Relaxed point defects in GeSi2O6 (C2/c)

Each is one defect in a periodic cell, named by the atoms that it adds and removes. Nearby atoms may have rearranged, and its site needn't be the most stable one. Unless it was free, the lattice is the bulk crystal's, which may come from another functional.

One interstitial H atom (Ge8HO48Si16, charge +1), loosely relaxed in r2SCAN:
73
Lattice="-0.1102 5.3591 -8.9754 -0.1102 -5.3591 -8.9754 -10.4569 0 0.1668" pbc="T T T"
Si -3.94 -0.799 -16.529
O -2.492 -1.012 -15.743
O -8.464 0.174 -15.697
H -1.197 0.342 -15.589
O -0.514 1.077 -15.593
O -5.014 -0.153 -15.518
Si -9.449 0.793 -14.613
Si -5.308 0.874 -14.315
O -3.873 1.239 -13.651
O -9.857 -0.224 -13.466
O -6.319 0.208 -13.249
O -1.767 -1.258 -13.053
O -7.254 -2.189 -12.668
Si -0.312 -0.874 -12.448
Ge -3.428 2.217 -12.264
Ge -8.644 -3.152 -12.2
Si -6.553 -0.858 -12.063
O -4.814 3.177 -11.786
O -10.024 -2.181 -11.706
O -5.105 -1.209 -11.422
O -0.526 0.222 -11.296
O -7.546 -0.206 -10.969
O -2.989 1.205 -10.903
O -8.228 -4.152 -10.827
O -3.302 -3.169 -10.494
O -8.525 2.187 -10.417
Si -6.786 -4.489 -10.166
Si -1.555 0.87 -10.226
Ge -4.698 -2.201 -10.04
Ge -9.92 3.142 -9.953
Si -2.603 -4.508 -9.926
Si -7.797 0.875 -9.803
O -6.097 -3.148 -9.57
O -0.868 2.208 -9.625
O -1.129 -4.117 -9.319
O -6.357 1.285 -9.173
O -1.809 -0.208 -9.049
O -7.037 5.174 -8.976
O -3.517 -5.144 -8.759
O -4.268 -1.203 -8.663
O -8.79 0.215 -8.705
O -9.485 4.141 -8.575
O -9.718 -2.215 -8.053
O -4.44 3.158 -8.096
Ge -0.759 -3.051 -8.003
Si -2.851 -0.833 -7.983
Si -8.042 4.491 -7.923
Ge -5.917 2.236 -7.769
Si -9.085 -0.798 -7.5
O -2.142 -2.192 -7.396
O -7.32 3.185 -7.307
O -7.682 -1.138 -6.781
O -3.105 0.192 -6.775
O -10.161 -0.157 -6.483
O -5.571 1.177 -6.42
O -0.669 2.223 -6.005
O -5.937 -3.17 -5.933
Si -4.156 0.83 -5.72
Ge -2.068 3.14 -5.484
Ge -7.312 -2.202 -5.449
Si -10.42 0.872 -5.269
O -8.797 -3.144 -5.134
O -3.494 2.199 -5.132
O -8.986 1.225 -4.603
O -4.446 -0.234 -4.549
O -0.966 0.198 -4.366
O -6.884 -1.277 -4.03
O -1.905 -2.215 -3.781
Si -5.425 -0.868 -3.427
Si -1.219 -0.87 -3.187
O -10.242 -1.213 -2.346
O -5.664 0.222 -2.268
O -2.243 -0.225 -2.111

One interstitial H atom (Ge8HO48Si16, charge -1), relaxed in r2SCAN:
73
Lattice="-0.1102 5.3591 -8.9754 -0.1102 -5.3591 -8.9754 -10.4569 0 0.1668" pbc="T T T"
O -8.556 0.127 -15.673
O -4.977 -0.258 -15.452
O -0.518 1.176 -15.514
Si -9.555 0.841 -14.638
Si -5.336 0.829 -14.315
O -8.851 2.203 -14.114
O -3.945 1.161 -13.548
O -9.841 -0.131 -13.389
O -6.483 0.268 -13.325
O -1.783 -1.185 -13.127
O -7.37 -2.131 -12.776
Si -0.358 -0.805 -12.458
Ge -3.478 2.205 -12.222
Ge -8.686 -3.077 -12.113
Si -6.596 -0.848 -12.143
O -4.864 3.179 -11.774
O -10.109 -2.133 -11.699
O -5.105 -1.147 -11.693
O -0.617 0.245 -11.267
O -7.542 -0.264 -10.96
O -3.487 -3.666 -10.832
H -2.907 -1.353 -10.771
O -2.987 1.358 -10.771
O -8.19 -3.922 -10.673
Ge -4.237 -2.05 -10.383
O -8.403 2.149 -10.401
Si -6.671 -4.252 -10.136
Si -1.55 0.934 -10.14
Ge -9.804 3.135 -10.042
Si -2.613 -4.634 -9.935
O -5.836 -2.928 -9.895
Si -7.773 0.792 -9.777
O -0.738 2.243 -9.607
O -1.289 -3.929 -9.288
O -6.346 1.126 -9.079
O -1.801 -0.037 -8.888
O -9.352 4.352 -8.865
O -6.928 -5.17 -8.809
O -3.524 -5.214 -8.729
O -4.188 -1.334 -8.683
O -8.831 0.209 -8.702
O -4.552 3.144 -8.206
O -9.829 -2.159 -8.094
Si -8.007 4.662 -8.004
Si -2.88 -0.805 -7.935
Ge -0.814 -3.075 -7.841
Ge -5.978 2.227 -7.767
Si -3.855 4.464 -7.567
Si -9.106 -0.837 -7.507
O -7.375 3.252 -7.51
O -2.088 -2.045 -7.228
O -7.659 -1.216 -6.883
O -2.442 4.057 -6.887
O -3.267 0.249 -6.771
O -10.058 -0.163 -6.39
O -5.654 1.338 -6.29
O -5.862 -3.196 -6.017
O -0.642 2.17 -5.905
Si -4.229 0.879 -5.649
Ge -7.276 -2.271 -5.538
Ge -2.068 3.101 -5.474
Si -10.403 0.822 -5.169
O -3.477 2.168 -5.013
O -4.522 -0.208 -4.504
O -9.016 1.157 -4.412
O -1.005 0.134 -4.322
O -6.9 -1.326 -4.117
O -1.98 -2.253 -3.837
Si -5.509 -0.881 -3.413
Si -1.172 -1.003 -3.192
O -10.135 -1.452 -2.578
O -5.863 0.123 -2.239
O -1.979 -0.495 -1.894

One interstitial H atom (Ge8HO48Si16, atomic moments summing to 0.8 μB), loosely relaxed in r2SCAN:
73
Lattice="-0.1102 5.3591 -8.9754 -0.1102 -5.3591 -8.9754 -10.4569 0 0.1668" pbc="T T T"
Si -3.903 -0.782 -16.531
O -2.492 -1.08 -15.735
O -8.563 0.092 -15.635
O -5.001 -0.185 -15.514
H -1.281 0.139 -15.419
O -0.636 0.899 -15.231
Si -9.548 0.686 -14.51
Si -5.338 0.838 -14.316
O -8.959 2.124 -14.052
O -3.908 1.25 -13.677
O -9.683 -0.352 -13.287
O -6.317 0.138 -13.237
O -1.737 -1.27 -13.066
O -7.288 -2.223 -12.541
Si -0.303 -0.927 -12.38
Ge -3.467 2.254 -12.309
Ge -8.694 -3.173 -12.091
Si -6.556 -0.881 -12.01
O -4.897 3.158 -11.848
O -10.116 -2.273 -11.601
O -5.1 -1.234 -11.392
O -0.566 0.199 -11.27
O -3.007 1.253 -10.953
O -7.511 -0.189 -10.9
O -8.27 -4.168 -10.715
O -8.496 2.234 -10.552
O -3.273 -3.173 -10.498
Si -1.591 0.915 -10.243
Si -6.805 -4.515 -10.118
Ge -4.664 -2.227 -10.013
Ge -9.893 3.163 -10.027
Si -2.503 -4.464 -9.883
Si -7.708 1.006 -9.839
O -0.863 2.262 -9.711
O -6.062 -3.19 -9.568
O -1.035 -4.076 -9.343
O -6.237 1.472 -9.329
O -1.896 -0.056 -9.016
O -7.026 5.192 -8.887
O -3.447 -5.103 -8.724
O -9.877 -1.691 -8.599
O -4.265 -1.217 -8.64
O -8.582 0.55 -8.562
O -9.449 4.098 -8.614
O -4.396 3.195 -8.143
Ge -0.482 -2.986 -8.023
Si -2.814 -0.879 -7.979
Si -8.058 4.473 -7.877
Ge -5.869 2.284 -7.82
Si -9.081 -0.67 -7.632
O -2.055 -2.231 -7.55
O -7.288 3.176 -7.29
O -7.773 -1.327 -6.922
O -3.089 0.09 -6.717
O -10.075 -0.12 -6.475
O -5.533 1.164 -6.516
O -6.008 -3.243 -5.951
O -0.629 2.228 -6.004
Si -4.157 0.795 -5.743
Ge -7.415 -2.291 -5.511
Ge -2.053 3.098 -5.471
Si -10.386 0.876 -5.257
O -3.484 2.156 -5.141
O -4.534 -0.21 -4.549
O -8.983 1.221 -4.523
O -0.984 0.222 -4.388
O -6.959 -1.294 -4.137
O -1.961 -2.153 -3.807
Si -5.529 -0.891 -3.476
Si -1.24 -0.834 -3.197
O -10.238 -1.188 -2.41
O -5.786 0.15 -2.278
O -2.223 -0.202 -2.085
